Relaxed surfaces of BaSr3Ga3In5Ge15 (R3)

Miller indices refer to the conventional cell with roughly a = 15.7 Å, c = 19.2 Å. A slab's termination, or an adsorbate's site, needn't be the most stable one. Unless it was free, the lattice is the bulk crystal's, which may come from another functional.

A (10-11) slab (2 Ba, 6 Ga, 30 Ge, 10 In and 6 Sr atoms), relaxed in r2SCAN with the first 19 atoms held:
54
Lattice="11.0937 0 0 0.0173 11.0937 0 0 0 26.1312" pbc="T T F"
Ge 2.149 5.595 11.221
Ge 9.057 5.521 11.375
Ge 4.377 9.05 12.535
Ge 8.301 11.036 12.46
Ge 4.213 2.142 12.608
Ba 5.613 5.604 12.616
Sr 10.415 8.48 12.596
Ga 6.943 8.946 12.566
Ga 2.849 11.058 12.585
In 6.903 2.17 12.727
Sr 0.893 2.692 12.701
Ga 8.957 5.557 13.94
In 2.181 5.718 13.911
Ge 3.666 3.585 14.578
Ge 7.649 7.637 14.645
Ge 3.66 7.797 14.584
Ge 1.414 11.028 14.63
In 9.781 0.129 14.662
Ge 7.582 3.648 14.805
Ge 0.012 3.765 7.783
Sr 2.43 5.734 8.053
Ge 10.783 7.536 8.18
Ge 5.515 3.804 8.957
Ge 9.001 9.091 9.024
In 1.693 2.257 9.16
In 9.431 2.393 9.242
In 5.787 6.508 9.271
In 1.558 8.92 9.374
Ga 11 5.496 9.814
Sr 5.787 0.165 10.363
Ge 9.797 11.07 10.414
Ge 7.492 3.651 10.541
Ge 3.612 7.626 10.543
Ge 3.581 3.558 10.599
Ge 7.828 7.593 10.61
Ge 1.256 0.094 10.655
Sr 5.018 0.123 15.079
Ge 11.056 5.242 15.206
Ga 5.553 6.995 16.023
Ge 5.528 4.324 16.111
Ge 2.327 9.234 16.073
In 2.097 2.173 16.172
Ge 9.088 2.274 16.224
Ge 9.042 9.047 16.151
In 0.201 7.646 16.345
Ge 11.044 3.62 17.12
Sr 8.393 5.577 17.146
Ga 5.63 2.362 17.786
Ge 3.922 10.003 17.828
In 7.333 10.219 17.887
Ba 0.002 0.256 17.972
Ge 5.567 8.299 18.221
Ge 3.499 1.246 18.322
Ge 7.889 1.646 18.362

A (10-11) slab (2 Ba, 6 Ga, 30 Ge, 10 In and 6 Sr atoms), relaxed in r2SCAN with the first 19 atoms held:
54
Lattice="11.0937 0 0 0.0173 11.0937 0 0 0 26.27" pbc="T T F"
Ge 9.815 0.02 11.432
Ge 1.222 0.065 11.605
Ge 3.605 3.6 11.571
Ge 7.57 3.655 11.55
Ge 3.59 7.564 11.626
Ge 7.803 7.57 11.613
Ge 2.149 5.595 12.179
Ge 9.057 5.521 12.332
Ge 8.301 11.036 13.417
Ga 6.943 8.946 13.524
Ge 4.377 9.05 13.492
Ga 2.849 11.058 13.542
Ge 4.213 2.142 13.565
Ba 5.613 5.604 13.573
Sr 10.415 8.48 13.553
In 6.903 2.17 13.684
Sr 0.893 2.692 13.658
Ga 8.957 5.557 14.898
In 2.181 5.718 14.868
Ge 7.907 1.336 7.712
Ge 5.471 8.223 7.696
Ba 0.023 0.073 8.104
Ge 3.598 1.091 8.149
In 7.377 9.939 8.326
Ga 5.786 2.191 8.445
Ge 3.893 9.866 8.488
Ge 0.117 3.746 8.886
Sr 2.609 5.791 8.947
Ge 10.997 7.585 9.1
In 1.96 2.192 10.041
In 9.189 2.34 9.958
In 5.74 6.894 10.032
Ge 5.59 4.133 10.107
In 1.915 9.022 10.206
Ge 9.253 8.969 10.165
Ga 11.031 5.505 10.745
Sr 5.386 0.224 11.204
Ge 3.571 7.907 15.612
In 9.819 0.111 15.719
Ge 3.692 3.541 15.666
Ge 7.663 7.822 15.672
Ge 1.523 11.013 15.694
Ge 7.482 3.671 15.787
Sr 5.544 10.617 15.993
Ge 11.067 5.355 16.241
Ge 9.63 2.748 16.556
Ga 5.547 6.773 16.611
In 1.75 2.275 17.102
Ge 5.534 4.324 17.244
In 0.438 8.126 17.226
Ge 8.939 9.155 17.342
Ge 2.725 9.546 17.384
Sr 8.459 5.796 18.015
Ge 10.993 3.819 18.358

A (11-20) slab (4 Ba, 12 Ga, 60 Ge, 20 In and 12 Sr atoms), relaxed in r2SCAN with the first 49 atoms held:
108
Lattice="11.0937 0 0 0.0346 15.7011 0 0 0 31.3621" pbc="T T F"
Sr 5.571 5.474 12.263
Ge 7.612 8.751 12.587
Ge 2.149 14.754 12.641
Ge 3.629 8.729 12.803
Ge 9.057 14.81 12.801
Ge 3.625 2.987 13.464
Ge 2.201 4.986 13.526
In 9.081 10.807 13.496
Ba 5.578 0.044 13.62
Ge 7.614 2.916 13.62
Ge 9.031 4.915 13.62
Ba 11.099 7.834 13.62
In 2.077 10.757 13.62
Ge 3.605 12.913 13.62
Ge 7.57 12.937 13.567
In 2.146 1.04 14.457
Ge 3.453 6.928 14.538
Ga 8.922 0.947 14.591
In 7.639 6.971 14.639
Sr 5.686 10.347 14.894
Ga 5.536 3.347 15.045
In 0.11 4.445 15.123
Ge 11.014 1.83 15.624
Ge 5.435 5.785 15.565
Sr 0.893 13.744 15.738
Ge 9.815 10.282 16.051
Ge 1.222 10.435 16.141
Ge 4.213 13.29 16.061
In 6.903 13.394 16.126
Ge 3.632 0.002 16.436
Ge 7.547 0.207 16.552
Ge 9.154 7.921 16.645
In 2.019 7.95 16.597
Ge 5.501 1.605 16.932
Sr 8.462 3.425 17.023
Ge 11.013 6.34 17.06
Ge 8.284 11.629 17.51
Ga 2.832 11.732 17.584
Ge 11.095 1.512 18.11
Sr 2.676 4.618 18.067
In 5.704 6.381 18.117
Ge 9.003 0.165 18.529
In 2.212 15.676 18.606
Ge 3.573 7.907 18.697
Ge 7.785 7.902 18.683
In 9.781 13.317 18.937
Ge 4.36 10.276 18.967
Ga 6.926 10.225 19.063
Ge 1.396 13.156 19.052
Ge 4.408 5.438 8.324
Sr 1.149 5.935 8.287
Ge 1.272 2.653 8.399
In 6.993 6.013 8.447
Ge 7.792 8.577 8.387
Ge 10.01 2.411 8.693
In 1.653 0.113 9.02
Ge 10.993 13.829 9.04
Ge 5.503 9.616 9.066
Ge 4.088 7.636 9.179
Ge 9.554 0.077 9.287
Ge 8.267 3.879 9.602
In 5.75 14.02 9.847
Ga 3.006 3.971 9.851
Sr 8.413 11.401 9.943
Ge 11.089 9.572 10.037
Sr 3.021 11.719 10.217
Ge 9.016 8.107 10.579
In 2.038 7.986 10.791
Ge 3.668 15.638 10.785
Ge 7.69 0.031 10.856
In 9.725 5.553 11.083
Ge 4.384 2.37 11.157
Ga 6.937 2.421 11.176
Ge 1.353 5.365 11.266
Ga 5.588 9.78 11.588
Ga 11.103 13.738 11.621
Ge 0.091 11.22 11.939
Sr 10.577 2.358 12.003
Ge 5.599 12.381 12.163
Sr 10.648 9.779 19.068
Ga 5.508 1.985 19.399
Ga 11.054 5.954 19.53
Sr 4.785 13.663 19.627
Ge 11.085 3.424 19.743
Ge 5.649 4.523 20.054
Ge 7.628 0.961 20.409
Ge 2.203 6.833 20.484
Ge 9.004 6.908 20.639
Ge 3.581 0.815 20.698
In 8.867 3.237 21.12
In 2.2 3.023 21.174
Ge 3.624 10.779 21.334
Ba 5.606 7.976 21.426
Ge 2.201 12.8 21.422
Ba 0.068 15.518 21.38
Ge 7.718 10.741 21.452
Ge 9.083 12.797 21.482
Ge 3.683 5.127 21.624
Ge 7.411 5.28 21.888
In 1.829 8.873 22.14
In 7.325 14.648 22.113
Ga 9.311 8.903 22.157
Ga 5.657 11.728 22.416
Sr 5.615 2.54 22.487
Ge 3.178 14.882 22.613
In 0.082 11.806 22.752
Ge 5.292 13.89 23.499
Ge 11.022 9.426 23.813

A (01-12) slab (4 Ba, 12 Ga, 60 Ge, 20 In and 12 Sr atoms), relaxed in r2SCAN with the first 49 atoms held:
108
Lattice="11.0937 0 0 0 15.6767 0 0 0 31.1927" pbc="T T F"
Ge 2.149 8.818 12.429
Ge 9.057 8.658 12.485
In 7.657 14.658 12.497
Ge 3.47 14.759 12.454
Ba 0.023 0 13.36
In 2.212 2.853 13.352
Ge 3.666 5.022 13.378
Ba 5.613 7.838 13.421
Ge 3.59 10.6 13.432
Ge 7.803 10.614 13.427
Ge 9.171 12.652 13.447
Ge 9.038 2.93 13.541
In 2.036 12.7 13.476
Ge 7.582 4.907 13.584
Ge 3.647 0.817 14.254
Ge 7.629 1.033 14.277
Ga 8.957 6.867 14.323
In 2.181 7.002 14.416
Ge 0.036 3.348 14.888
Ge 5.535 4.527 14.981
Ge 11.049 5.835 15.207
Ga 5.586 2.026 15.318
Sr 10.415 9.884 15.442
Ga 6.943 10.234 15.751
Ge 4.377 10.33 15.802
Ge 9.833 13.246 15.807
Sr 5.703 14.403 15.873
Ge 1.239 13.156 15.961
In 2.095 0 16.283
In 9.099 0.124 16.333
Ge 7.649 7.838 16.293
Ge 3.66 7.994 16.364
Ga 5.571 6.413 16.723
Ge 0.084 1.704 16.779
Sr 8.496 4.435 16.802
Ge 8.301 11.787 17.155
Ga 2.849 11.713 17.258
Ge 5.615 1.461 17.835
In 0.144 6.335 17.822
Sr 2.71 3.392 17.994
Ge 9.065 7.838 18.292
Ge 3.623 0 18.439
Ge 2.236 7.933 18.363
Ge 7.587 0.054 18.463
Ge 1.414 10.245 18.682
In 9.798 10.36 18.842
Ge 4.231 13.236 18.816
Sr 5.606 9.196 18.851
In 6.92 13.171 18.92
Ge 8.202 15.301 8.04
Ge 1.467 5.441 8.088
Sr 4.787 6.145 8.205
Ge 4.808 2.837 8.27
Ga 7.271 1.961 8.361
Ge 10.203 5.597 8.357
In 1.636 8.028 8.735
In 9.508 8.134 8.843
Ge 0.079 10.176 8.798
Ge 4.262 0.694 9.06
Ge 8.498 4.026 9.243
Ga 6.12 14.793 9.283
Ga 2.835 3.857 9.525
Ge 5.571 9.321 9.696
In 0.331 14.048 9.663
Sr 8.532 12.245 9.948
Sr 2.693 11.386 10.25
Ge 9.184 15.526 10.374
Ge 2.315 0.146 10.461
Ge 3.62 7.94 10.603
Ge 7.514 8.004 10.551
Ge 1.377 2.389 10.874
In 9.783 2.407 10.912
In 7.003 5.409 10.959
Ge 4.238 5.456 11.059
Ga 11.086 9.761 11.391
Ge 5.447 13.656 11.359
Sr 0.511 5.497 11.646
In 5.708 11.051 11.835
Sr 5.435 2.244 11.912
Ge 11.05 12.266 11.899
Ga 11.055 1.945 19.186
Ge 5.495 5.846 19.22
Sr 0.868 13.446 19.188
Ge 11.073 4.389 19.744
In 5.645 3.266 20.055
Ge 2.124 0.947 20.159
Ge 8.985 0.927 20.254
Ge 3.525 7.005 20.314
In 7.65 6.967 20.457
Ge 8.855 4.61 20.711
In 2.297 4.763 21.221
Ba 0.015 7.874 21.209
In 2.274 10.681 21.249
Ge 3.835 12.803 21.256
Ge 9.041 10.777 21.414
Ge 7.519 12.682 21.434
Ba 5.744 15.579 21.408
Ge 3.456 2.431 21.738
Ge 7.83 2.648 21.717
Ga 9.179 14.526 21.669
In 2.209 14.714 22.11
Ge 3.718 8.643 22.155
Sr 11.09 1.881 22.312
Ga 5.839 9.906 22.382
Ge 0.024 11.736 22.351
Ge 8.007 8.745 22.509
Ge 5.608 12.354 22.991
Ge 10.992 14.009 23.181

A (2-1-13) slab (6 Ba, 18 Ga, 90 Ge, 30 In and 18 Sr atoms), relaxed in r2SCAN with the first 64 atoms held:
162
Lattice="11.0937 0 0 0.0173 24.7908 0 0 0 30.529" pbc="T T F"
In 0.127 2.468 12.386
Ge 9.048 4.043 12.356
Ge 2.218 4.155 12.394
Sr 5.588 5.507 12.457
Ba 5.613 12.421 12.7
Sr 5.703 19.424 12.948
In 2.095 20.762 12.933
In 9.099 20.896 12.941
Ge 0.084 22.536 12.864
Ge 9.833 18.306 13.252
Ge 1.239 18.269 13.426
Sr 2.71 24.522 13.482
Ge 3.666 9.737 13.552
Ge 5.452 2.473 13.797
Ge 7.582 9.692 13.783
Ga 8.957 11.786 13.864
In 2.181 11.943 13.909
Ge 5.615 22.64 13.943
Sr 10.415 15.002 13.97
In 2.212 7.67 14.214
Ga 6.943 15.431 14.152
Ge 4.377 15.539 14.17
Ge 9.038 7.804 14.369
In 7.657 3.727 14.629
Ge 3.47 3.81 14.556
Ge 11.03 1.231 14.798
Ge 11.049 11.086 15.029
Ge 8.301 17.349 14.992
Ge 3.623 21.445 14.978
Ge 7.587 21.504 14.984
Ba 0.023 4.967 15.125
Ga 2.849 17.312 15.113
In 5.721 0.242 15.17
Ge 5.535 9.774 15.229
Ga 11.079 23.551 15.17
Ge 7.649 13.331 15.425
Ge 3.66 13.501 15.442
Ge 0.036 8.627 15.514
Ge 3.647 6.025 15.715
Ge 7.629 6.237 15.668
Ge 4.231 19.25 16.109
Ge 9.171 2.126 16.165
In 2.036 2.18 16.178
In 6.92 19.221 16.227
Ga 5.586 7.509 16.34
Ga 5.571 12.115 16.284
Sr 0.91 19.699 16.437
Ge 2.166 22.957 16.414
Ge 9.074 22.823 16.518
Ge 3.59 0.175 16.801
Ge 7.803 0.186 16.792
Ge 1.414 16.37 16.929
Sr 8.496 10.264 16.985
In 9.798 16.53 17.044
Ge 9.065 13.964 17.321
In 0.144 12.389 17.351
Ge 2.236 14.076 17.358
Sr 5.606 15.428 17.421
Ba 5.63 22.342 17.665
Ge 0.084 7.666 17.829
Sr 5.703 4.554 17.912
In 2.095 5.893 17.897
In 9.099 6.026 17.906
Ge 9.833 3.436 18.216
Ge 0.213 13.176 7.519
In 1.706 11.078 8.134
Ge 4.493 24.494 8.108
In 9.507 11.44 8.218
Sr 4.808 9.106 8.319
Ge 10.213 8.799 8.416
Ge 1.469 8.418 8.458
Ge 5.486 12.611 8.732
Sr 2.716 14.734 8.702
Ge 5.456 17.367 8.718
Ge 7.483 24.457 8.937
In 2.774 1.582 9.035
Ge 9.019 22.473 9.053
Ge 4.528 5.788 9.23
Ga 8.891 1.597 9.409
In 2.659 22.942 9.389
Ga 6.957 5.714 9.556
Ge 11.009 16.242 9.566
Sr 11.06 4.591 9.792
Ge 8.596 7.546 9.854
Ge 7.489 11.665 9.907
In 7.448 18.585 9.859
Ge 0.179 1.163 10.016
Ge 3.578 11.55 10.065
Ga 11.062 13.698 10.119
In 5.753 15.022 10.101
Ge 3.862 18.46 10.129
Ba 0.047 19.838 10.193
Ga 2.908 7.381 10.291
Ge 7.655 3.47 10.402
Ge 3.659 3.742 10.362
Ge 0.03 23.448 10.416
Ge 5.463 24.666 10.469
Ge 3.606 20.797 10.745
Ge 7.647 21.15 10.69
In 7.033 9.32 11.153
Ge 4.278 9.363 11.242
In 1.91 16.957 11.25
Ge 9.255 16.985 11.15
Ga 5.554 2.294 11.28
Ga 5.502 22.33 11.389
Ge 9.049 12.924 11.524
Ge 2.089 13.034 11.486
Sr 0.74 9.816 11.647
Ge 3.583 15.015 11.85
Ge 7.808 15.083 11.811
Ge 1.378 6.467 12.01
In 9.737 6.634 12.082
Sr 8.301 24.165 12.255
Sr 11.005 0.216 18.419
Ge 1.241 3.419 18.375
Sr 2.74 9.313 18.494
Ge 3.701 19.619 18.533
Ge 7.678 19.615 18.707
Ge 5.484 12.33 18.812
Ga 9.043 21.745 18.773
Ge 5.627 7.756 18.934
In 2.272 21.859 18.886
Ge 4.394 0.54 19.144
Ga 6.989 0.533 19.096
In 2.03 17.706 19.261
Ge 9.253 17.807 19.346
Ge 3.562 13.81 19.495
In 7.708 13.61 19.623
Ge 0.148 11.062 19.706
Ge 0.03 21.054 19.891
Ga 2.836 2.301 20
Ge 3.664 6.464 19.976
Ge 7.581 6.532 19.978
Ba 0.057 14.906 20.013
Ge 8.452 2.333 20.053
Ge 5.64 19.604 20.156
Ga 0.033 8.547 20.256
In 5.531 10.141 20.322
Ge 7.773 23.265 20.423
Ge 3.669 16.013 20.497
Ge 7.843 16.133 20.541
Ge 3.622 23.371 20.585
Ga 5.738 17.175 20.716
Ge 9.228 11.784 20.833
Ge 0.032 18.657 20.835
Ga 5.659 21.993 20.94
In 6.812 4.16 21.014
In 2.371 11.879 20.954
Ge 4.202 4.225 21.07
Ge 8.085 9.748 21.138
Sr 1.031 4.743 21.313
Ge 1.35 1.078 21.576
Ge 2.182 7.784 21.596
Ge 9.148 7.616 21.653
Sr 8.631 20.418 21.687
In 9.876 1.029 21.922
In 0.279 22.908 22.004
Sr 5.758 0.478 22.068
Ge 3.494 9.859 22.11
Ba 5.582 7.347 22.504
Ge 8.671 23.572 22.792
Ge 2.625 24.071 22.816

A (2-1-13) slab (6 Ba, 18 Ga, 90 Ge, 30 In and 18 Sr atoms), relaxed in r2SCAN with the first 64 atoms held:
162
Lattice="11.0937 0 0 0.0173 24.7908 0 0 0 30.529" pbc="T T F"
In 0.127 2.468 12.386
Ge 9.048 4.043 12.356
Ge 2.218 4.155 12.394
Sr 5.588 5.507 12.457
Ba 5.613 12.421 12.7
Sr 5.703 19.424 12.948
In 2.095 20.762 12.933
In 9.099 20.896 12.941
Ge 0.084 22.536 12.864
Ge 9.833 18.306 13.252
Ge 1.239 18.269 13.426
Sr 2.71 24.522 13.482
Ge 3.666 9.737 13.552
Ge 5.452 2.473 13.797
Ge 7.582 9.692 13.783
Ga 8.957 11.786 13.864
In 2.181 11.943 13.909
Ge 5.615 22.64 13.943
Sr 10.415 15.002 13.97
In 2.212 7.67 14.214
Ga 6.943 15.431 14.152
Ge 4.377 15.539 14.17
Ge 9.038 7.804 14.369
In 7.657 3.727 14.629
Ge 3.47 3.81 14.556
Ge 11.03 1.231 14.798
Ge 11.049 11.086 15.029
Ge 8.301 17.349 14.992
Ge 3.623 21.445 14.978
Ge 7.587 21.504 14.984
Ba 0.023 4.967 15.125
Ga 2.849 17.312 15.113
In 5.721 0.242 15.17
Ge 5.535 9.774 15.229
Ga 11.079 23.551 15.17
Ge 7.649 13.331 15.425
Ge 3.66 13.501 15.442
Ge 0.036 8.627 15.514
Ge 3.647 6.025 15.715
Ge 7.629 6.237 15.668
Ge 4.231 19.25 16.109
Ge 9.171 2.126 16.165
In 2.036 2.18 16.178
In 6.92 19.221 16.227
Ga 5.586 7.509 16.34
Ga 5.571 12.115 16.284
Sr 0.91 19.699 16.437
Ge 2.166 22.957 16.414
Ge 9.074 22.823 16.518
Ge 3.59 0.175 16.801
Ge 7.803 0.186 16.792
Ge 1.414 16.37 16.929
Sr 8.496 10.264 16.985
In 9.798 16.53 17.044
Ge 9.065 13.964 17.321
In 0.144 12.389 17.351
Ge 2.236 14.076 17.358
Sr 5.606 15.428 17.421
Ba 5.63 22.342 17.665
Ge 0.084 7.666 17.829
Sr 5.703 4.554 17.912
In 2.095 5.893 17.897
In 9.099 6.026 17.906
Ge 9.833 3.436 18.216
Ge 0.208 13.19 7.521
Ge 4.288 24.494 8.019
In 1.699 11.09 8.141
In 9.505 11.447 8.218
Sr 4.791 9.1 8.316
Ge 10.214 8.806 8.421
Ge 1.469 8.429 8.457
Ge 5.491 12.604 8.736
Sr 2.719 14.736 8.707
Ge 5.45 17.368 8.726
In 2.702 1.596 9.033
Ge 7.657 24.46 8.976
Ge 9.09 22.456 9.102
Ge 4.521 5.78 9.223
In 2.583 22.928 9.366
Ga 8.952 1.621 9.459
Ga 6.956 5.711 9.545
Ge 11.013 16.244 9.57
Sr 11.056 4.577 9.789
Ge 8.596 7.547 9.857
Ge 7.495 11.662 9.915
In 7.445 18.593 9.854
Ge 0.202 1.15 10.074
Ge 3.574 11.547 10.071
Ga 11.062 13.703 10.124
In 5.755 15.019 10.097
Ge 3.859 18.482 10.127
Ba 0.057 19.837 10.188
Ga 2.907 7.38 10.291
Ge 5.512 24.652 10.275
Ge 7.651 3.468 10.404
Ge 3.654 3.729 10.356
Ge 0.054 23.452 10.465
Ge 3.605 20.821 10.74
Ge 7.646 21.147 10.696
Ge 9.251 16.987 11.146
Ga 5.55 2.245 11.246
In 7.03 9.317 11.155
Ge 4.28 9.36 11.245
In 1.92 16.967 11.248
Ga 5.505 22.364 11.352
Ge 9.053 12.924 11.528
Ge 2.089 13.037 11.488
Sr 0.729 9.822 11.659
Ge 3.588 15.016 11.847
Ge 7.806 15.081 11.809
Ge 1.379 6.466 12.011
In 9.741 6.633 12.082
Sr 8.309 24.186 12.254
Sr 11.025 0.212 18.402
Ge 1.24 3.414 18.377
Sr 2.759 9.327 18.469
Ge 3.705 19.63 18.532
Ge 7.681 19.615 18.698
Ge 5.486 12.36 18.818
Ga 9.044 21.744 18.767
Ge 5.632 7.765 18.93
In 2.278 21.869 18.891
Ga 6.982 0.533 19.092
Ge 4.391 0.554 19.145
In 2.077 17.684 19.26
Ge 9.226 17.787 19.357
Ge 3.555 13.844 19.496
In 7.694 13.688 19.637
Ge 0.161 11.052 19.689
Ge 0.031 21.05 19.881
Ga 2.83 2.312 20.021
Ge 8.431 2.345 20.049
Ge 3.67 6.478 19.972
Ge 7.574 6.531 19.974
Ba 0.057 14.941 20.045
Ge 5.643 19.586 20.146
Ga 0.042 8.556 20.231
In 5.57 10.151 20.318
Ge 7.769 23.254 20.416
Ge 3.634 16 20.622
Ge 3.631 23.384 20.588
Ge 9.212 11.775 20.744
Ge 7.92 16.152 20.735
Ga 5.754 17.123 20.654
Ge 0.039 18.654 20.783
In 2.394 11.894 20.943
Ga 5.656 21.975 20.94
In 6.796 4.168 21.023
Ge 4.186 4.25 21.098
Ge 8.097 9.744 21.215
Sr 1.01 4.808 21.294
Ge 1.351 1.145 21.65
Ge 9.184 7.598 21.619
Ge 2.187 7.824 21.569
Sr 8.621 20.369 21.672
In 9.861 0.99 21.872
In 0.266 22.889 22.007
Sr 5.778 0.468 22.077
Ge 3.509 9.872 22.119
Ba 5.589 7.38 22.498
Ge 8.667 23.551 22.789
Ge 2.599 24.078 22.81

A (21-31) slab (6 Ba, 18 Ga, 90 Ge, 30 In and 18 Sr atoms), relaxed in r2SCAN with the first 64 atoms held:
162
Lattice="11.0937 0 0 0.052 24.8218 0 0 0 30.3804" pbc="T T F"
In 2.229 20.749 12.315
Ge 9.055 20.953 12.301
Ge 0.053 22.363 12.33
Ba 5.613 12.465 12.564
Ge 11.013 2.455 12.858
In 2.019 4.128 12.927
Ge 9.154 4.085 12.963
Sr 5.606 18.045 12.991
Ge 9.815 6.513 13.145
Sr 2.676 0.502 13.269
Ge 1.222 6.63 13.279
Ge 3.66 15.306 13.345
Ge 7.649 15.19 13.471
In 2.181 13.145 13.672
Ga 5.604 22.353 13.72
Ga 8.957 13.014 13.77
In 5.704 2.159 13.873
Sr 0.893 9.897 13.942
Ge 2.236 17.183 14.035
Ge 4.213 9.364 14.105
Ge 9.065 17.086 14.102
In 6.903 9.442 14.199
Ge 7.646 21.052 14.333
Ge 3.664 20.963 14.531
Ge 0.102 23.638 14.487
Ge 3.573 3.424 14.905
Ge 7.785 3.423 14.891
Ge 8.284 7.33 14.955
Ge 11.049 13.527 15.029
Ga 5.571 15.148 14.959
Ba 11.134 19.856 15.024
Ga 11.045 1.27 15.058
Ga 2.832 7.405 15.057
Ge 5.633 24.563 15.051
Ge 3.666 11.535 15.223
Ge 7.582 11.694 15.397
In 0.144 16.166 15.38
Ge 3.488 18.706 15.609
In 7.674 18.715 15.718
In 9.116 22.716 15.845
Ge 4.36 5.587 15.91
In 2.112 22.629 15.947
Ga 6.926 5.508 15.985
Sr 10.397 5.104 16.22
Ge 5.535 12.9 16.199
Ge 5.47 17.297 16.222
Ge 2.132 1.909 16.279
Ge 9.039 1.912 16.449
Ge 3.64 24.675 16.628
Ge 7.604 24.714 16.584
In 9.781 8.481 16.841
Ge 1.396 8.293 16.9
Sr 8.496 14.598 16.861
Sr 5.721 21.838 17.026
In 2.212 10.825 17.273
Ge 9.038 11.029 17.259
Ge 0.036 12.439 17.288
Ba 5.596 2.54 17.522
Ge 11.048 17.352 17.816
Sr 5.588 8.121 17.949
In 2.053 19.026 17.885
Ge 9.189 18.983 17.921
Ge 9.85 21.41 18.103
Ge 1.256 21.528 18.237
Ge 3.783 0.722 7.843
Ge 0.208 12.288 7.819
Ge 1.357 17.05 7.918
In 1.773 14.454 8.127
Sr 5.539 3.498 8.323
Ge 9.726 13.925 8.454
Ge 7.6 0.478 8.583
Sr 2.577 10.224 8.576
Ge 10.196 16.293 8.554
In 2.651 23.456 8.919
In 5.78 11.983 8.993
Ge 7.666 5.992 9.223
Ga 8.988 23.406 9.184
Ge 3.34 5.992 9.258
Ge 0.044 8.644 9.303
In 7.006 19.393 9.291
Sr 1.143 19.968 9.289
Ga 5.534 7.065 9.442
Ge 8.973 2.143 9.483
Ge 2.537 1.9 9.604
Ga 5.385 0.265 9.834
Ge 3.575 13.394 9.815
Ba 11.096 4.981 9.896
Ge 7.852 13.379 9.932
Ge 8.434 17.237 9.938
Ge 4.522 19.138 9.882
Ge 0.174 23.337 10.039
Ge 5.59 9.521 10.135
Ga 11.022 11.045 10.143
Ga 2.878 17.289 10.089
Ge 3.803 21.425 10.27
Ge 7.666 21.752 10.401
In 0.186 1.147 10.484
Ge 3.442 3.906 10.705
In 9.069 7.771 10.746
In 7.55 3.906 10.909
In 1.98 7.742 10.936
Ge 4.403 15.496 10.961
Ga 6.978 15.467 10.992
Ge 5.565 22.876 11.205
Ge 5.358 2.356 11.284
Ge 2.157 11.87 11.286
Ge 9.024 11.822 11.489
Ge 7.584 9.763 11.625
Ge 3.606 9.759 11.684
Sr 10.641 15.039 11.754
Ge 1.404 18.189 11.946
In 9.81 18.413 11.884
Sr 8.477 24.478 12.49
Sr 4.989 6.262 12.591
Ge 3.659 5.388 18.318
Sr 2.756 15.639 18.288
Ge 7.642 5.329 18.404
Sr 0.709 24.732 18.523
Ga 8.893 3.076 18.679
In 2.194 3.171 18.676
Ga 5.59 12.477 18.661
In 5.81 17.115 18.798
Ge 2.389 7.373 19.015
Ge 9.058 7.209 19.132
Ge 4.222 24.329 19.106
In 6.93 24.3 19.188
Ge 7.653 11.077 19.336
Ge 11.119 13.752 19.415
Ge 3.736 10.878 19.47
In 0.273 5.997 19.844
Ga 5.562 5.339 19.935
Ba 0.134 9.887 19.851
Ge 7.927 18.238 19.91
Ge 3.582 18.283 19.884
Ge 10.986 3.365 19.968
Ge 5.804 14.72 19.981
Ge 8.383 22.222 19.975
Ga 11.081 16.176 20.105
Ge 4.494 20.569 20.092
Ga 2.833 22.405 20.059
Ge 3.701 1.656 20.325
Ge 7.496 1.759 20.333
Ga 6.833 20.397 20.435
In 2.295 12.874 20.512
In 8.88 13.14 20.642
Sr 11.026 19.419 20.645
In 7.441 8.739 20.675
Ge 3.419 8.782 20.878
Ge 5.535 3.053 21.209
Sr 8.29 4.662 21.496
Ge 3.679 14.834 21.499
Ge 2.199 16.871 21.473
Ge 5.411 7.32 21.586
In 10.05 23.459 21.577
Ge 9.148 16.878 21.656
Sr 5.636 12.236 21.826
Ge 9.378 1.228 21.854
Ge 1.492 23.312 21.935
In 1.663 1.121 22.035
Ge 7.502 14.886 22.028
Ba 5.592 17.489 22.298
Ge 10.941 3.053 22.544
